Relaxed crystal structures

CdC4N2H10Cl4F6 (C2/c), relaxed in r2SCAN+rVV10:
{"group": "C2/c", "cell": {"a": 24.535, "b": 7.187, "c": 7.309, "beta": 87.7}, "sites": [["N", "8f", 0.1491, 0.2249, 0.4721], ["H", "8f", 0.094, 0.2208, 0.7002], ["H", "8f", 0.103, 0.4422, 0.5934], ["H", "8f", 0.1506, 0.2569, 0.3338], ["H", "8f", 0.1519, 0.0807, 0.482], ["H", "8f", 0.1831, 0.2826, 0.5305], ["Cd", "4c", 0.25, 0.25, 0], ["C", "8f", 0.05, 0.2609, 0.4556], ["C", "8f", 0.0991, 0.2933, 0.5697], ["Cl", "8f", 0.1459, 0.2088, 0.0286], ["Cl", "8f", 0.2374, 0.442, 0.6951], ["F", "8f", 0.004, 0.2997, 0.5518], ["F", "8f", 0.0471, 0.0843, 0.3962], ["F", "8f", 0.0521, 0.3708, 0.3061]]}

CdHCl3 (P21/m), relaxed in r2SCAN+rVV10:
{"group": "P2_1/m", "cell": {"a": 6.411, "b": 3.826, "c": 8.964, "beta": 95.92}, "sites": [["Cd", "2e", 0.0687, 0.25, 0.3253], ["H", "2e", 0.2903, 0.25, 0.0356], ["Cl", "2e", 0.0907, 0.25, 0.8407], ["Cl", "2e", 0.4105, 0.25, 0.1648], ["Cl", "2e", 0.7565, 0.25, 0.501]]}

CdHCl3 (P21), relaxed in r2SCAN+rVV10:
{"group": "P2_1", "cell": {"a": 6.614, "b": 3.828, "c": 8.957, "beta": 90.91}, "sites": [["Cd", "2a", 0.2518, 0, -0.0026], ["Cl", "2a", 0.5855, 0.002, 0.162], ["Cl", "2a", 0.0879, 0.4976, 0.1597], ["Cl", "2a", 0.2458, -0.0173, 0.5038], ["H", "2a", 0.1282, 0.2248, 0.4526]]}

CdC5N4H5Cl3 (P21/c), relaxed in r2SCAN+rVV10:
{"group": "P2_1/c", "cell": {"a": 11.683, "b": 12.344, "c": 6.648, "beta": 96.81}, "sites": [["Cd", "4e", 0.1751, 0.2456, 0.4495], ["C", "4e", 0.139, 0.6053, 0.8102], ["C", "4e", 0.1926, 0.6487, 0.9928], ["C", "4e", 0.2045, 0.5798, 0.6594], ["C", "4e", 0.365, 0.638, 0.8832], ["C", "4e", 0.4972, 0.6054, 0.6858], ["N", "4e", 0.3057, 0.6657, 0.0316], ["N", "4e", 0.3189, 0.5985, 0.6992], ["N", "4e", 0.4012, 0.5789, 0.5747], ["N", "4e", 0.4796, 0.6412, 0.8729], ["H", "4e", 0.047, 0.5915, 0.7886], ["H", "4e", 0.1407, 0.67, 0.1118], ["H", "4e", 0.1739, 0.5457, 0.5129], ["H", "4e", 0.4184, 0.098, 0.8635], ["H", "4e", 0.4586, 0.1635, 0.5112], ["Cl", "4e", 0.0303, 0.1609, 0.1631], ["Cl", "4e", 0.1879, 0.0873, 0.7091], ["Cl", "4e", 0.3372, 0.1665, 0.2425]]}

CdC5N4H5Cl3 (P21/c), relaxed in r2SCAN+rVV10:
{"group": "P2_1/c", "cell": {"a": 3.867, "b": 23.009, "c": 10.108, "beta": 94.3}, "sites": [["Cd", "4e", 0.0659, 0.8573, 0.4511], ["Cl", "4e", 0.0052, 0.8035, 0.2367], ["Cl", "4e", 0.5771, 0.7951, 0.5506], ["Cl", "4e", 0.5581, 0.9329, 0.3815], ["N", "4e", 0.0865, 0.9021, 0.6708], ["N", "4e", 0.9886, 0.9727, 0.8159], ["N", "4e", 0.4485, 0.8349, 0.9788], ["N", "4e", 0.2475, 0.9292, 0.0174], ["C", "4e", 0.9585, 0.9543, 0.6868], ["C", "4e", 0.1528, 0.9297, 0.8876], ["C", "4e", 0.2098, 0.8847, 0.796], ["C", "4e", 0.356, 0.8339, 0.8476], ["C", "4e", 0.4001, 0.8805, 0.0595], ["H", "4e", 0.8336, 0.9806, 0.6087], ["H", "4e", 0.9027, 0.0114, 0.8524], ["H", "4e", 0.3978, 0.794, 0.7934], ["H", "4e", 0.5435, 0.7967, 0.023], ["H", "4e", 0.4975, 0.8757, 0.162]]}

Cd3ClF5 (P2/m), relaxed in r2SCAN+rVV10:
{"group": "P2/m", "cell": {"a": 5.689, "b": 3.803, "c": 12.245, "beta": 98.64}, "sites": [["Cd", "1a", 0, 0, 0], ["Cd", "1h", 0.5, 0.5, 0.5], ["Cd", "2m", 0.0354, 0, 0.6476], ["Cd", "2n", 0.441, 0.5, 0.8472], ["Cl", "2m", 0.2754, 0, 0.1902], ["F", "2m", 0.2184, 0, 0.8365], ["F", "2m", 0.2645, 0, 0.5127], ["F", "2n", 0.1795, 0.5, 0.3662], ["F", "2n", 0.2919, 0.5, 0.6686], ["F", "2n", 0.2451, 0.5, -0.0048]]}

CdClF (R-3m), relaxed in r2SCAN+rVV10:
{"group": "R-3m", "cell": {"a": 3.829, "c": 26.552}, "sites": [["Cd", "6c", 0, 0, 0.1078], ["Cl", "6c", 0, 0, 0.3886], ["F", "6c", 0, 0, 0.1943]]}

Cd3ClF5 (R-3m), relaxed in r2SCAN+rVV10:
{"group": "R-3m", "cell": {"a": 3.805, "c": 63.782}, "sites": [["Cd", "6c", 0, 0, 0.0452], ["Cd", "6c", 0, 0, 0.4275], ["Cd", "6c", 0, 0, 0.8091], ["Cl", "6c", 0, 0, 0.6898], ["F", "6c", 0, 0, 0.0818], ["F", "6c", 0, 0, 0.3914], ["F", "6c", 0, 0, 0.4638], ["F", "6c", 0, 0, 0.7728], ["F", "6c", 0, 0, 0.8455]]}
